Relaxed surfaces of BaSO4 (Pnma)

Miller indices refer to the conventional cell with roughly a = 8.9 Å, b = 5.5 Å, c = 7.2 Å. A slab's termination, or an adsorbate's site, needn't be the most stable one. Unless it was free, the lattice is the bulk crystal's, which may come from another functional.

A (210) slab (12 Ba, 48 O and 12 S atoms), relaxed in r2SCAN:
72
Lattice="7.1763 0 0 0 14.0811 0 0 0 25.6157" pbc="T T F"
O 6.005 1.028 7.805
O 4.759 8.068 7.805
O 4.764 3.092 8.288
O 6 10.133 8.288
S 5.709 2.057 8.795
O 1.095 7.028 8.839
S 5.056 9.098 8.795
O 2.494 14.068 8.839
O 3.033 5.54 8.969
Ba 5.737 5.671 9.02
O 0.555 12.581 8.969
Ba 5.027 12.712 9.02
O 6.924 2.768 9.281
O 3.841 9.808 9.281
S 1.988 6.249 9.729
S 1.6 13.29 9.729
Ba 2.467 2.666 9.797
Ba 1.121 9.706 9.797
O 5.039 1.376 9.965
O 5.726 8.416 9.965
O 1.155 5.21 10.419
O 2.433 12.25 10.419
O 1.014 0.119 10.748
O 2.574 7.159 10.748
O 4.396 4.103 11.255
O 6.369 11.143 11.255
O 5.755 6.018 11.763
O 5.01 13.058 11.763
S 4.912 4.931 12.349
S 5.852 11.972 12.349
Ba 6.131 1.397 12.441
O 1.39 2.932 12.378
Ba 4.633 8.438 12.441
O 2.198 9.972 12.378
O 3.329 1.496 12.454
O 0.259 8.536 12.454
O 5.786 4.11 13.238
O 3.847 5.546 13.162
Ba 1.045 5.645 13.174
O 4.978 11.15 13.238
O 6.918 12.587 13.162
Ba 2.543 12.685 13.174
S 2.264 2.111 13.267
S 1.324 9.151 13.267
O 1.421 1.024 13.853
O 2.167 8.065 13.853
O 2.781 2.939 14.361
O 0.808 9.979 14.361
O 6.162 6.923 14.868
O 4.602 13.964 14.868
O 6.021 1.832 15.196
O 4.743 8.873 15.196
O 2.137 5.666 15.651
O 1.451 12.706 15.651
Ba 4.709 4.376 15.818
Ba 6.056 11.416 15.818
S 5.188 0.793 15.886
S 5.577 7.833 15.886
O 0.253 4.274 16.335
O 3.335 11.315 16.335
Ba 1.439 1.37 16.596
O 4.143 1.502 16.646
Ba 2.149 8.411 16.596
O 6.621 8.542 16.646
O 6.082 0.014 16.776
S 1.468 4.985 16.821
O 4.683 7.055 16.776
S 2.121 12.025 16.821
O 2.412 3.95 17.327
O 1.176 10.99 17.327
O 1.171 6.014 17.811
O 2.417 13.055 17.811

A (001) slab (8 Ba, 32 O and 8 S atoms), relaxed in r2SCAN:
48
Lattice="5.4534 0 0 0 8.906 0 0 0 29.4313" pbc="T T F"
O 4.09 6.208 7.948
O 4.09 3.76 8.264
O 2.865 0.691 8.908
O 5.316 0.691 8.908
S 4.09 5.072 8.892
Ba 1.363 7.323 8.874
S 4.09 0.585 9.739
O 2.877 5.205 9.78
O 5.303 5.205 9.78
Ba 1.363 2.806 9.991
O 4.09 8.174 10.418
O 4.09 1.703 10.72
O 1.363 7.247 11.535
O 1.363 0.764 11.902
Ba 4.09 6.097 12.256
O 0.161 3.737 12.473
O 2.566 3.737 12.473
S 1.363 8.345 12.534
S 1.363 3.89 13.344
O 0.158 8.194 13.393
O 2.569 8.194 13.393
Ba 4.09 1.65 13.546
O 1.363 5.223 13.958
O 1.363 2.804 14.348
O 4.09 6.102 15.083
O 4.09 3.683 15.474
Ba 1.363 7.256 15.885
O 2.884 0.712 16.039
O 5.296 0.712 16.039
S 4.09 5.016 16.087
S 4.09 0.561 16.898
O 2.888 5.169 16.959
O 5.293 5.169 16.959
Ba 1.363 2.809 17.175
O 4.09 8.142 17.529
O 4.09 1.659 17.896
O 1.363 7.203 18.712
O 1.363 0.732 19.014
Ba 4.09 6.1 19.441
O 0.15 3.701 19.651
O 2.577 3.701 19.651
S 1.363 8.322 19.692
S 1.363 3.834 20.54
O 0.138 8.215 20.523
O 2.589 8.215 20.523
Ba 4.09 1.583 20.558
O 1.363 5.146 21.167
O 1.363 2.698 21.484

A (211) slab (16 Ba, 64 O and 16 S atoms), relaxed in r2SCAN with the first 40 atoms held:
96
Lattice="9.0133 0 0 -2.4142 12.439 0 0 0 28.6706" pbc="T T F"
Ba 0.076 6.317 12.087
S 1.914 9.34 12.201
O 0.095 1.559 12.251
O -1.876 10.936 12.405
S 8.306 2.76 12.57
O -1.43 8.577 12.692
Ba 4.43 11.978 12.661
O 6.887 2.347 12.775
O 4.541 4.343 12.787
Ba 4.583 7.152 12.901
O 1.43 10.553 12.87
S 3.121 3.93 12.991
O 1.876 8.194 13.157
O 2.319 5.131 13.311
S 7.099 9.79 13.36
Ba 2.338 0.373 13.475
O -0.223 3.46 13.767
O 5.68 9.596 13.779
O 6.826 5.958 14.118
O 3.083 3.004 14.161
O 5.045 0.655 14.51
O -1.112 10.14 14.553
O 8.35 0.2 14.904
O 0.034 6.502 14.892
Ba 5.79 3.286 15.196
S 7.628 6.308 15.31
O 3.395 10.967 15.359
O 3.838 7.904 15.514
S 2.593 12.168 15.679
O 4.284 5.545 15.8
Ba 1.131 8.946 15.77
O 1.241 1.312 15.896
O 1.173 11.755 15.883
Ba 1.283 4.121 16.01
O 7.143 7.522 15.979
S 8.835 0.899 16.1
O 7.589 5.163 16.266
O 8.033 2.1 16.42
S 3.8 6.759 16.469
Ba 5.637 9.781 16.583
O 4.528 11.79 7.908
O 2.59 6.827 8.439
O -2.209 12.386 8.605
O 6.193 6.029 8.733
S 5.36 12.334 8.978
Ba 3.414 9.349 9.095
O 3.753 1.495 9.228
O 3.378 4.618 9.166
O 7.375 1.252 9.425
O 1.65 11.505 9.449
S 2.564 5.817 9.508
Ba 1.182 2.531 9.65
O -1.084 7.447 9.739
O 1.179 5.314 9.753
S 6.54 6.93 9.817
O 5.655 8.148 9.878
Ba -1.163 10.177 9.963
S 3.769 0.331 10.144
O 5.257 11.358 10.14
Ba 5.528 3.489 10.276
O 2.389 0.208 10.734
O 3.063 6.453 10.761
O 1.127 9.001 10.996
O 6.399 6.176 11.115
O 4.726 0.608 11.241
O -0.671 3.675 11.39
O 2.653 3.206 11.802
O 3.339 9.539 11.786
O 5.475 0.453 16.869
O 2.375 6.559 16.885
O 6.385 12.423 17.281
O 3.402 3.052 17.429
O -0.685 9.922 17.556
O 4.586 7.097 17.675
O 5.739 3.452 17.937
O 2.65 9.645 17.91
Ba 2.599 0.17 18.394
S 4.359 3.328 18.527
O 0.457 4.741 18.531
Ba 6.877 5.922 18.707
O 0.059 7.95 18.793
O 6.798 8.652 18.931
S -0.827 9.168 18.853
O 4.535 10.784 18.918
Ba 6.946 1.128 19.021
O 0.753 2.407 19.245
O 4.064 4.593 19.221
S 3.15 10.282 19.162
O 4.375 2.165 19.443
O 2.336 11.48 19.505
Ba 2.3 6.749 19.575
S 0.354 3.764 19.693
O -0.479 10.069 19.937
O 7.922 3.713 20.065
O 3.124 9.271 20.231
O 1.186 4.309 20.763

A (110) slab (12 Ba, 48 O and 12 S atoms), relaxed in r2SCAN:
72
Lattice="7.1763 0 0 0 10.4431 0 0 0 31.0566" pbc="T T F"
O 5.994 0.244 7.98
O 4.696 8.636 8.293
S 5.068 9.944 8.841
O 3.88 0.3 9.223
Ba 1.074 0.324 9.511
O 1.192 8.039 9.463
Ba 5.797 6.901 10.123
O 5.841 9.651 10.137
O 4.895 4.251 10.175
O 3.088 6.685 10.188
O 6.459 2.368 10.373
S 2.043 7.638 10.605
S 5.851 3.52 11.04
O 2.611 8.845 11.251
O 6.897 4.482 11.494
O 1.174 6.93 11.599
O 2.247 1.66 11.703
Ba 2.528 4.459 11.868
Ba 4.693 0.274 12.246
O 5.077 3.049 12.244
O 0.345 0.323 12.345
O 5.785 8.147 12.599
O 4.422 6.176 12.841
S 1.392 1.229 12.857
O 0.85 2.422 13.518
S 4.959 7.351 13.549
O 2.254 0.475 13.81
Ba 1.122 8.309 14.009
O 3.903 8.217 14.103
O 1.389 5.479 14.175
Ba 6.082 4.064 14.632
O 3.263 4.06 14.727
O 5.843 6.883 14.654
O 4.952 1.504 14.842
O 6.423 10.04 15.046
S 2.239 4.972 15.295
S 5.827 0.725 15.762
O 2.835 6.1 16.011
O 1.364 4.193 16.214
O 6.851 1.637 16.329
Ba 2.493 1.633 16.425
O 2.255 9.257 16.402
O 4.978 0.218 16.882
Ba 4.71 7.831 17.048
O 0.315 7.924 16.954
O 5.842 5.222 17.247
O 4.439 3.275 17.538
S 1.371 8.789 17.507
S 4.98 4.469 18.199
O 0.834 9.964 18.216
O 2.197 7.994 18.458
O 3.933 5.374 18.712
O 1.489 2.648 18.812
Ba 1.104 5.423 18.811
Ba 6.116 1.238 19.189
O 5.836 4.037 19.354
O 4.762 9.21 19.458
O 3.308 1.216 19.563
O 6.2 7.295 19.806
S 2.263 2.178 20.017
S 5.631 8.502 20.451
O 2.87 3.329 20.684
O 1.306 1.446 20.882
O 2.253 6.489 20.92
Ba 2.209 9.239 20.934
O 6.676 9.455 20.868
Ba 4.662 5.373 21.546
O 4.78 8.101 21.594
O 0.292 5.397 21.833
S 1.48 6.196 22.215
O 1.107 7.504 22.764
O 2.406 5.453 23.076

A (101) slab (8 Ba, 32 O and 8 S atoms), relaxed in r2SCAN:
48
Lattice="5.4534 0 0 0 11.4375 0 0 0 26.6762" pbc="T T F"
Ba 1.363 8.205 8.248
O 2.864 5.838 8.329
O 5.317 5.838 8.329
S 4.09 6.281 9.043
O 4.09 7.786 9.023
O 0.172 10.449 9.192
O 2.555 10.449 9.192
O 1.363 1.137 9.41
Ba 1.363 3.845 9.725
O 4.09 2.684 9.793
S 1.363 11.158 9.751
O 4.09 5.765 10.414
O 1.363 7.841 10.723
S 4.09 2.395 11.232
O 1.363 10.962 11.233
Ba 4.09 9.661 11.344
O 4.09 0.967 11.572
O 2.883 3.035 11.851
O 5.297 3.035 11.851
O 1.363 5.694 11.888
S 1.363 7.162 12.037
O 0.156 7.588 12.789
O 2.571 7.588 12.789
Ba 4.09 5.282 13.241
Ba 1.363 1.291 13.435
O 2.883 10.423 13.887
O 5.297 10.423 13.887
S 4.09 10.848 14.639
O 4.09 0.88 14.788
O 0.156 3.538 14.825
O 2.57 3.538 14.825
O 1.363 5.606 15.104
Ba 1.363 8.35 15.332
S 1.363 4.179 15.444
O 4.09 7.049 15.444
O 4.09 10.17 15.953
O 1.363 0.809 16.262
O 1.363 3.889 16.883
S 4.09 6.853 16.925
Ba 4.09 2.728 16.951
O 4.09 5.436 17.266
O 2.898 7.561 17.485
O 5.282 7.561 17.485
S 1.363 0.292 17.633
O 1.363 10.225 17.653
O 0.137 0.735 18.348
O 2.59 0.735 18.348
Ba 4.09 9.806 18.429

A (011) slab (12 Ba, 48 O and 12 S atoms), relaxed in r2SCAN:
72
Lattice="8.906 0 0 0 9.0133 0 0 0 28.0248" pbc="T T F"
Ba 7.224 3.474 8.265
Ba 6.135 7.98 8.265
O 8.198 0.8 8.418
O 5.161 5.307 8.418
O 5.314 1.648 8.654
O 2.928 2.203 8.689
O 8.045 6.155 8.654
O 1.525 6.709 8.689
O 0.725 4.396 8.912
O 3.728 8.903 8.912
S 3.956 1.332 9.219
S 0.497 5.839 9.219
S 8.385 0.764 9.892
S 4.974 5.271 9.892
O 0.841 0.433 10.287
O 3.612 4.94 10.287
O 8.069 2.138 10.414
O 5.29 6.645 10.414
O 5.964 4.313 10.456
O 7.395 8.82 10.456
O 4.001 1.463 10.714
O 0.452 5.97 10.714
Ba 1.729 3.161 11.199
Ba 2.724 7.667 11.199
Ba 6.102 2.216 12.388
Ba 7.257 6.722 12.388
O 8.288 3.979 12.832
O 5.072 8.486 12.832
O 1.556 1.06 13.136
O 2.897 5.567 13.136
O 8.075 0.518 13.273
O 3.646 3.267 13.266
O 5.284 5.024 13.273
O 0.807 7.774 13.266
S 0.527 0.166 13.707
S 3.926 4.672 13.707
S 8.379 4.019 14.318
S 4.98 8.526 14.318
O 5.26 0.918 14.758
O 0.831 3.667 14.751
O 8.1 5.425 14.758
O 3.622 8.174 14.751
O 7.35 3.125 14.889
O 6.009 7.632 14.889
O 0.619 0.206 15.193
O 3.835 4.713 15.193
Ba 2.804 1.969 15.637
Ba 1.649 6.476 15.637
Ba 7.177 1.024 16.826
Ba 6.182 5.531 16.826
O 4.905 2.722 17.31
O 8.454 7.228 17.31
O 0.837 2.047 17.611
O 1.511 4.378 17.569
O 3.616 6.554 17.611
O 2.942 8.885 17.569
O 8.065 3.752 17.738
O 5.294 8.258 17.738
S 0.521 3.421 18.132
S 3.932 7.928 18.132
S 4.95 2.852 18.805
S 8.409 7.359 18.805
O 5.178 4.295 19.113
O 8.181 8.802 19.113
O 5.978 1.982 19.336
O 7.381 6.489 19.336
O 3.592 2.536 19.371
O 0.861 7.043 19.371
O 0.708 3.385 19.607
O 3.745 7.892 19.607
Ba 1.682 0.711 19.76
Ba 2.771 5.218 19.76
